Relaxed structures: Li on CdSe(10-10)

The contact is strained to fit the semiconductor's face, in one or more orientations, and the learned potential PET-MAD chose the terminations. DFT then relaxed each cell, with the semiconductor's middle held.

A periodic cell with two interfaces (Cd38Li64Se45), relaxed in r2SCAN:
147
Lattice="4.3461 7.0889 0 -8.6922 7.0889 0 3.5227 -4.2523 36.6251" pbc="T T T"
Se 0 0.879 0.627
Cd -4.346 3.544 0.627
Cd 0 3.544 0.627
Se -4.346 7.968 0.627
Se 0 7.968 0.627
Cd -4.346 10.633 0.627
Cd 0 0 3.136
Se -4.346 4.424 3.136
Se 0 4.424 3.136
Cd -4.346 7.089 3.136
Cd 0 7.089 3.136
Se -4.346 11.513 3.136
Cd -2.173 3.544 4.391
Cd 2.173 3.544 4.391
Se -6.519 7.968 4.391
Se -2.173 7.968 4.391
Se 2.173 7.968 4.391
Cd -2.173 10.633 4.391
Cd -6.574 6.985 6.824
Cd -2.167 7.064 6.821
Se 2.127 4.439 6.914
Cd 2.211 7.153 6.895
Se -2.102 11.41 6.949
Se -2.135 4.394 6.964
Cd -4.364 10.603 8.028
Cd 0.001 3.324 8.105
Cd -4.26 3.456 8.22
Se -4.397 7.85 8.208
Se 0.076 0.673 8.319
Se -0.025 7.854 8.27
Li -2.318 8.631 9.404
Li 2.212 1.988 9.836
Li -1.822 5.346 9.985
Li 2.045 5.537 10.127
Se 4.182 4.023 10.643
Li -4.491 6.626 10.551
Li 0.205 -0.377 10.727
Se 0.146 3.974 10.718
Li 0.271 8.438 10.81
Se -4.044 4.047 10.881
Se -2.06 7.42 11.52
Li -2.142 11.123 11.557
Se 2.313 7.398 11.908
Se 2.316 0.66 11.989
Li -1.83 2.866 11.972
Li 2.036 3.357 12.248
Li -4.016 9.021 12.255
Li 0.144 5.902 12.52
Li -2.911 5.503 12.893
Li 0.048 1.017 13.315
Li -6.19 5.962 13.808
Li -1.786 8.101 13.914
Se -2.632 10.504 13.948
Li -4.514 3.512 14.249
Li 1.712 7.588 14.316
Li 2.516 1.51 14.495
Li 3.905 4.626 14.646
Cd 0.934 4.122 14.938
Cd -1.928 3.578 15.173
Se 0.719 -0.335 15.463
Cd -3.721 6.125 15.476
Cd -0.807 6.346 15.872
Li -3.38 9.041 15.996
Li -2.119 11.7 16.192
Li 0.007 1.798 16.329
Li 0.399 8.749 16.44
Li 2.804 0.19 16.91
Li 1.84 6.102 16.96
Li 2.68 3.191 17.135
Li -3.394 4.323 17.616
Li -0.48 4.242 17.844
Li 4.59 6.2 17.902
Li -2.813 7.093 18.024
Li -1.355 9.561 18.343
Li -1.943 1.793 18.37
Li 5.044 3.69 19.028
Li -5.568 5.484 19.218
Li -0.218 6.883 19.362
Li 3.7 1.295 19.584
Li 0.846 1.246 19.813
Li 2.197 4.147 19.811
Li -3.782 2.688 20.321
Li 2.615 6.78 20.405
Cd -2.362 8.528 20.624
Li -2.84 5.599 20.819
Cd 0.864 -1.292 20.974
Li -1.064 3.262 21.033
Se 0.598 5.402 21.336
Li -5.749 3.882 21.747
Cd 4.339 3.174 21.819
Li 3.05 0.33 22.192
Li 1.551 3.157 22.296
Li -0.197 7.641 22.351
Se -3.196 3.587 22.57
Li 0.145 0.803 22.947
Li 2.707 5.399 23.113
Li -0.669 4.959 23.43
Li -3.043 8.011 23.352
Li 1.212 -1.859 24.045
Li -1.858 2.356 24.458
Li -3.328 5.199 24.477
Li -0.733 9.736 24.523
Li 3.579 2.513 24.648
Se 3.539 -0.245 24.666
Se -1.097 7.08 24.787
Cd 0.898 3.39 24.901
Se -0.83 -0.144 25.016
Li 1.547 0.657 25.832
Li 1.227 6.233 25.832
Se 5.743 3.291 25.904
Li -3.272 7.761 26.101
Se -3.344 3.382 26.288
Li -1.25 4.758 26.634
Li -5.44 5.009 26.662
Li 4.266 5.167 26.807
Li -0.517 8.395 26.988
Li -0.888 1.189 27.248
Cd 1.59 3.051 27.572
Se 1.288 -0.178 28.246
Se 1.337 7.157 28.418
Se -2.913 7.115 28.469
Cd 5.612 2.713 28.61
Cd -3.006 2.773 28.925
Se -0.624 3.552 29.628
Se 3.368 3.59 29.648
Cd 3.475 -0.591 29.728
Se -5.268 3.769 29.77
Cd -0.782 6.194 29.84
Cd 3.57 6.234 29.825
Se -0.823 0.172 32.234
Se 3.523 0.172 32.234
Cd -0.823 2.836 32.234
Cd 3.523 2.836 32.234
Se -0.823 7.261 32.234
Cd -0.823 9.925 32.234
Cd 1.35 -0.708 33.489
Se -2.997 3.716 33.489
Se 1.35 3.716 33.489
Se 5.696 3.716 33.489
Cd -2.997 6.381 33.489
Cd 1.35 6.381 33.489
Se 1.35 0.172 35.998
Se 5.696 0.172 35.998
Cd -2.997 2.836 35.998
Cd 1.35 2.836 35.998
Cd 5.696 2.836 35.998
Se 1.35 7.261 35.998

A periodic cell with two interfaces (Cd39Li66Se46), relaxed in r2SCAN:
151
Lattice="0 7.0889 0 -13.0384 0 0 -0.3792 -2.9008 37.6306" pbc="T T T"
Se -13.038 0.879 0.627
Se -8.692 0.879 0.627
Se -4.346 0.879 0.627
Cd -13.038 3.544 0.627
Cd -8.692 3.544 0.627
Cd -4.346 3.544 0.627
Cd -13.038 0 3.136
Cd -8.692 0 3.136
Cd -4.346 0 3.136
Se -13.038 4.424 3.136
Se -8.692 4.424 3.136
Se -4.346 4.424 3.136
Se -10.865 0.879 4.391
Se -6.519 0.879 4.391
Se -2.173 0.879 4.391
Cd -10.865 3.544 4.391
Cd -6.519 3.544 4.391
Cd -2.173 3.544 4.391
Cd -2.275 -0.112 6.807
Cd -10.8 0.005 6.851
Cd -6.65 0.092 6.946
Se -2.098 4.289 6.924
Se -10.746 4.368 6.937
Se -6.552 4.477 6.871
Cd -12.895 3.229 7.964
Cd -4.435 3.521 8.014
Se -4.366 0.805 8.21
Cd -8.555 3.431 8.238
Se -13.113 0.533 8.251
Se -8.783 0.734 8.444
Li -2.584 1.986 9.598
Li -11.41 5.872 9.615
Li -1.589 5.63 9.913
Li -10.12 2.129 10.511
Se -3.773 4.27 10.497
Li -4.376 -0.25 10.558
Se -12.687 3.884 10.556
Li -12.953 1.331 10.736
Se -8.542 4.098 10.811
Li -8.58 -0.438 10.957
Li -6.14 4.589 11.46
Se -11.046 0.102 11.745
Se -2.185 0.713 11.737
Li -1.723 3.381 11.825
Li -10.656 4.633 12.183
Li -4.363 2.197 12.424
Li -0.321 -0.742 12.949
Cd -6.343 0.263 13.245
Li -7.93 3.144 13.227
Li -3.652 5.712 13.253
Se -5.546 3.961 13.788
Li -10.794 1.322 13.88
Li -1.922 1.627 14.142
Se -1.564 4.261 14.078
Cd -8.881 5.9 14.085
Se -12.983 0.655 15.415
Cd -9.823 3.59 15.38
Li -11.419 5.831 15.413
Li -12.774 3.205 15.458
Li -3.638 3.694 15.472
Li -6.388 5.581 15.513
Cd -8.386 1.086 15.566
Li -1.723 -1.127 15.837
Cd -4.342 0.588 15.829
Li -6.278 2.732 15.8
Li -10.892 1.334 16.777
Li -1.753 1.33 17.134
Li -9.055 -1.243 17.156
Li -6.655 0.425 17.779
Li -8.531 2.922 17.769
Li -3.936 -1.239 17.925
Li -11.178 4.085 18.023
Li -12.71 -0.465 18.12
Li -6.213 4.508 18.307
Li -1.594 4.064 18.398
Li -4.079 2.101 18.706
Li -9.522 0.813 19.449
Li -2.09 -0.35 19.675
Li -12.243 2.072 19.824
Li -6.76 2.25 20.026
Li -7.998 -1.485 20.089
Li -10.933 -1.37 20.392
Li -9.462 3.363 20.737
Li -5.154 -0.358 20.813
Li -4.064 4.302 20.75
Li -0.718 4.444 20.944
Cd -13.053 -0.04 21.383
Se -4.717 2.006 21.407
Li -2.134 1.974 21.367
Li -7.784 0.824 22.145
Cd -10.587 1.143 22.145
Li -6.601 4.063 22.225
Cd -9.31 -1.492 22.673
Li -2.39 -1.147 22.722
Li -11.684 3.858 22.713
Se -4.802 -1.614 23.24
Se -1.233 3.758 23.335
Li -9.039 3.082 23.419
Li -3.772 3.232 23.473
Li -5.068 0.781 23.591
Li -13.235 1.555 23.582
Li -11.444 -0.449 24.326
Li -6.989 -1.187 24.475
Cd -8.994 0.768 24.736
Li -0.634 -1.841 25.433
Li -6.896 2.613 25.534
Se -4.376 1.909 25.604
Li -11.147 2.458 25.59
Li -2.022 2.756 25.593
Li -4.608 4.587 25.835
Li -9.284 4.94 25.781
Se -13.282 0.811 25.975
Li -2.745 0.274 26.837
Se -6.929 4.856 26.826
Se -11.544 4.613 26.918
Li -10.932 0.063 27.113
Se -2.445 4.84 27.102
Li -7.591 0.15 27.222
Li -13.156 2.555 27.829
Li -0.399 -1.064 28.03
Li -4.716 2.275 27.995
Se -6.834 1.444 29.318
Se -2.549 1.385 29.326
Se -11.271 1.334 29.365
Cd -6.963 4.142 29.364
Cd -11.082 4.028 29.494
Cd -2.583 4.073 29.644
Se -4.787 -2.091 30.719
Se -0.316 -2.08 30.679
Se -9.034 -2.012 30.721
Cd -9.031 0.692 30.721
Cd -4.728 0.579 30.767
Cd -0.377 0.623 30.799
Se -9.071 1.523 33.239
Se -4.725 1.523 33.239
Se -0.379 1.523 33.239
Cd -9.071 4.188 33.239
Cd -4.725 4.188 33.239
Cd -0.379 4.188 33.239
Se -11.244 -2.021 34.494
Se -6.898 -2.021 34.494
Se -2.552 -2.021 34.494
Cd -11.244 0.643 34.494
Cd -6.898 0.643 34.494
Cd -2.552 0.643 34.494
Se -11.244 1.523 37.003
Se -6.898 1.523 37.003
Se -2.552 1.523 37.003
Cd -11.244 4.188 37.003
Cd -6.898 4.188 37.003
Cd -2.552 4.188 37.003

A periodic cell with two interfaces (Cd38Li62Se46), relaxed in r2SCAN:
146
Lattice="0 7.0889 0 -13.0384 0 0 -5.0973 3.0878 37.1131" pbc="T T T"
Se -13.038 0.879 0.627
Se -8.692 0.879 0.627
Se -4.346 0.879 0.627
Cd -13.038 3.544 0.627
Cd -8.692 3.544 0.627
Cd -4.346 3.544 0.627
Se -13.038 4.424 3.137
Se -8.692 4.424 3.137
Se -4.346 4.424 3.137
Cd -13.038 7.088 3.137
Cd -8.692 7.088 3.137
Cd -4.346 7.088 3.137
Se -10.865 0.879 4.391
Se -6.519 0.879 4.391
Se -2.173 0.879 4.391
Cd -10.865 3.544 4.391
Cd -6.519 3.544 4.391
Cd -2.173 3.544 4.391
Cd -11.039 7.005 6.796
Cd -6.461 6.967 6.774
Se -6.557 4.278 6.945
Cd -2.124 7.036 6.884
Se -10.95 4.293 7.032
Se -2.188 4.319 6.984
Cd -8.715 3.183 8.013
Se -8.716 7.606 7.999
Cd -4.386 3.22 8.053
Se -4.348 7.654 8.196
Cd -13.148 3.33 8.294
Se -13.032 7.752 8.32
Li -9.898 5.764 9.469
Li -5.723 5.984 9.719
Li -2.295 5.066 10.223
Li -8.443 1.126 10.366
Li -11.199 2.313 10.429
Se -4.465 3.951 10.633
Li -4.131 1.372 10.719
Se -8.887 3.698 10.726
Li -12.941 6.628 10.659
Se -13.071 3.94 11.005
Se -10.541 7.236 11.474
Se -6.439 7.524 11.609
Li -6.521 3.033 11.662
Se -2.207 7.153 11.666
Li -10.878 4.767 12.146
Li -8.215 5.849 12.273
Li -4.461 5.925 12.414
Li -13.957 1.966 12.698
Li -9.15 2.178 12.892
Li -14.537 5.238 13.068
Cd -4.202 3.131 13.594
Li -11.011 7.209 13.836
Li -6.352 7.87 14.094
Cd -3.327 7.709 14.469
Cd -6.13 4.961 14.845
Cd -9.093 4.939 14.867
Se -12.794 1.3 15.117
Se -9.082 8.224 15.198
Cd -3.213 5.048 15.34
Li -10.978 2.993 15.459
Li -14.644 2.842 15.635
Li -7.505 2.843 15.947
Li -4.517 2.618 16.123
Li -14.257 6.679 16.154
Li -10.95 6.818 16.375
Li -7.563 6.753 16.528
Li -4.636 6.889 16.642
Li -12.728 1.623 17.712
Li -5.987 4.557 17.835
Li -9.327 1.644 17.865
Li -2.8 4.524 18.04
Li -12.37 4.697 18.002
Li -9.307 4.714 18.022
Li -2.848 1.608 18.339
Li -6.065 1.655 18.47
Li -14.35 6.617 19.363
Li -7.379 6.586 19.635
Li -4.494 6.516 19.692
Li -10.979 6.927 19.741
Li -13.961 3.223 20.137
Li -7.882 3.068 20.207
Li -4.443 3.158 20.301
Li -11.103 3.048 20.375
Li -9.236 5.261 21.345
Li -15.821 8.371 21.669
Li -15.885 5.048 21.796
Li -12.962 5.559 21.869
Li -13.062 8.087 21.931
Li -6.256 4.673 21.953
Li -8.592 8.034 21.995
Se -10.851 6.891 22.343
Se -12.662 3.29 22.445
Li -5.53 7.888 22.385
Se -4.31 3.193 22.818
Se -8.446 3.404 22.779
Se -14.856 6.728 23.371
Li -10.644 2.022 23.472
Li -10.68 4.73 23.77
Li -6.437 2.637 24.275
Li -16.325 8.539 24.54
Li -3.766 5.182 24.627
Li -12.734 7.066 24.65
Li -13.802 3.87 24.736
Li -7.544 5.501 24.806
Se -5.557 7.24 25.001
Cd -9.891 6.937 25.583
Cd -11.348 2.23 26.098
Se -15.86 3.315 26.365
Li -7.666 8.281 26.436
Cd -11.928 5.065 26.496
Se -6.843 3.683 26.567
Li -4.926 9.087 26.796
Li -9.181 4.369 27.115
Li -13.94 8.751 27.132
Li -5.744 5.866 27.186
Li -14.543 5.141 27.515
Cd -11.529 3.2 28.687
Se -15.846 7.248 28.713
Se -11.578 7.342 28.714
Se -7.154 7.343 28.854
Cd -15.899 2.827 29.109
Cd -7.201 2.901 29.184
Se -13.74 3.905 30.186
Se -4.982 3.917 30.209
Se -9.363 3.958 30.222
Cd -13.632 6.634 30.24
Cd -9.468 6.663 30.183
Cd -4.958 6.631 30.256
Cd -13.79 3.087 32.722
Cd -9.443 3.087 32.722
Cd -5.097 3.087 32.722
Se -13.79 7.512 32.722
Se -9.443 7.512 32.722
Se -5.097 7.512 32.722
Se -15.963 3.967 33.977
Se -11.617 3.967 33.977
Se -7.27 3.967 33.977
Cd -15.963 6.632 33.977
Cd -11.617 6.632 33.977
Cd -7.27 6.632 33.977
Cd -15.963 3.087 36.486
Cd -11.617 3.087 36.486
Cd -7.27 3.087 36.486
Se -15.963 7.512 36.486
Se -11.617 7.512 36.486
Se -7.27 7.512 36.486
